Relaxed structures: Fm-3m Li2S(110) on Cc Ga2Se3(010)

2 cells of Li2S(110) on 1 of Ga2Se3(010), with [1-12] along [001]; the film is strained by −2.9% and −4.3% in the plane and +1.6% along its normal. The learned potential PET-MAD placed the film on the substrate, for up to three pairs of terminations. DFT then relaxed up to 6 Å on each side of the interface, with the rest of the substrate held and the rest of the film rigid, and the same atoms of each slab alone.

The interface (16 Ga, 36 Li, 18 S and 24 Se atoms), relaxed in r2SCAN+rVV10:
94
Lattice="6.6577 0 0 -2.1419 6.3271 0 0 0 53.76" pbc="T T F"
Se 2.2 5.337 6.945
Se 0.116 2.292 7.098
Ga 6.29 0.073 7.553
Se 3.291 2.235 8.93
Ga 5.602 2.98 9.034
Ga 1.281 6.078 9.014
Se -1.085 5.409 9.219
Se 0.042 2.112 11.047
Ga 2.27 3.164 10.957
Se 2.345 5.493 11.03
Se 3.365 2.11 12.891
Se -0.95 5.497 12.911
Ga 5.58 3.166 12.955
Se 2.21 5.426 14.773
Ga 4.553 6.135 14.848
Ga 2.296 2.971 14.92
Se -0.048 2.263 14.995
Ga 3.322 0.002 16.813
Se 3.45 2.333 16.857
Se -1.035 5.274 16.877
Se 0.121 2.333 18.743
Se 2.294 5.274 18.723
Ga 6.651 0.002 18.787
Se 3.281 2.263 20.605
Ga 5.624 2.971 20.68
Se -1.119 5.426 20.828
Ga 1.225 6.135 20.752
Ga 2.251 3.166 22.645
Se 0.036 2.11 22.709
Se 2.379 5.497 22.689
Se -0.97 5.499 24.51
Se 3.366 2.112 24.559
Ga -1.069 3.176 24.621
Se 2.227 5.445 26.434
Ga 2.242 3.018 26.525
Ga -2.067 6.125 26.481
Se -0.057 2.258 26.661
Se 3.468 2.28 28.418
Se -1.081 5.284 28.478
Ga 1.109 6.22 28.473
Li 2.024 3.072 30.433
Li 6.545 0.086 30.457
S 2.05 5.578 30.478
Li 4.373 1.672 30.746
S -0.141 2.365 30.761
Li -0.179 4.619 30.76
Li 3.087 0.045 32.635
S 3.142 2.412 32.633
Li 3.172 4.763 32.638
S -1.274 5.554 32.643
Li 0.894 1.617 32.683
Li 5.413 3.156 32.712
Li 6.454 0.016 34.688
Li 4.224 1.62 34.687
S -0.185 2.393 34.731
Li 2.054 3.179 34.686
Li -0.181 4.775 34.69
S 2.062 5.564 34.65
Li 3.125 0.016 36.73
Li 0.896 1.614 36.729
S 3.138 2.397 36.729
Li 5.383 3.179 36.73
Li 3.153 4.778 36.729
S -1.262 5.561 36.729
Li 6.454 0.016 38.763
Li 4.224 1.614 38.762
S -0.191 2.397 38.762
Li 2.054 3.179 38.763
Li -0.175 4.778 38.762
S 2.067 5.561 38.762
Li 3.125 0.016 40.797
Li 0.896 1.614 40.796
S 3.138 2.397 40.795
Li 5.383 3.179 40.797
Li 3.153 4.778 40.796
S -1.262 5.561 40.795
Li 6.453 0.017 42.818
Li 4.226 1.613 42.816
S -0.19 2.397 42.803
Li 2.054 3.181 42.818
Li -0.173 4.776 42.816
S 2.068 5.561 42.803
Li 3.139 0.006 44.84
Li 0.882 1.625 44.843
Li 5.397 3.169 44.84
Li 3.14 4.789 44.843
S 3.14 2.397 44.866
S -1.26 5.561 44.866
Li 6.36 0.09 46.787
Li 4.328 1.542 46.78
Li 1.96 3.253 46.787
Li -0.071 4.705 46.78
S -0.187 2.399 46.865
S 2.071 5.562 46.865

The strained slab of Fm-3m Li2S(110) alone (36 Li and 18 S atoms), relaxed in r2SCAN+rVV10:
54
Lattice="6.6577 0 0 -2.1419 6.3271 0 0 0 30.24" pbc="T T F"
S -0.191 2.398 6.996
S 2.067 5.562 6.996
Li 6.363 0.084 7.07
Li 4.315 1.548 7.074
Li 1.963 3.248 7.07
Li -0.085 4.712 7.074
Li 3.135 0.008 9.016
Li 0.882 1.625 9.016
S 3.138 2.398 8.996
Li 5.393 3.172 9.016
Li 3.14 4.788 9.016
S -1.262 5.562 8.996
Li 6.452 0.017 11.051
Li 4.221 1.615 11.053
S -0.192 2.398 11.062
Li 2.052 3.18 11.051
Li -0.179 4.779 11.053
S 2.066 5.561 11.062
Li 3.122 0.017 13.088
Li 0.893 1.615 13.087
S 3.135 2.398 13.086
Li 5.38 3.18 13.088
Li 3.151 4.778 13.087
S -1.265 5.561 13.086
Li 6.451 0.017 15.121
Li 4.222 1.615 15.12
S -0.194 2.398 15.119
Li 2.051 3.18 15.121
Li -0.178 4.778 15.12
S 2.064 5.561 15.119
Li 3.122 0.017 17.154
Li 0.893 1.615 17.153
S 3.135 2.398 17.153
Li 5.38 3.18 17.154
Li 3.151 4.778 17.153
S -1.265 5.561 17.153
Li 6.45 0.018 19.176
Li 4.224 1.613 19.173
S -0.193 2.398 19.161
Li 2.051 3.181 19.176
Li -0.176 4.777 19.173
S 2.065 5.561 19.161
Li 3.136 0.007 21.198
Li 0.879 1.626 21.2
S 3.137 2.398 21.223
Li 5.394 3.17 21.198
Li 3.137 4.789 21.2
S -1.263 5.562 21.223
Li 6.357 0.09 23.144
Li 4.325 1.542 23.137
Li 1.957 3.254 23.144
Li -0.074 4.706 23.137
S -0.19 2.399 23.223
S 2.068 5.563 23.223
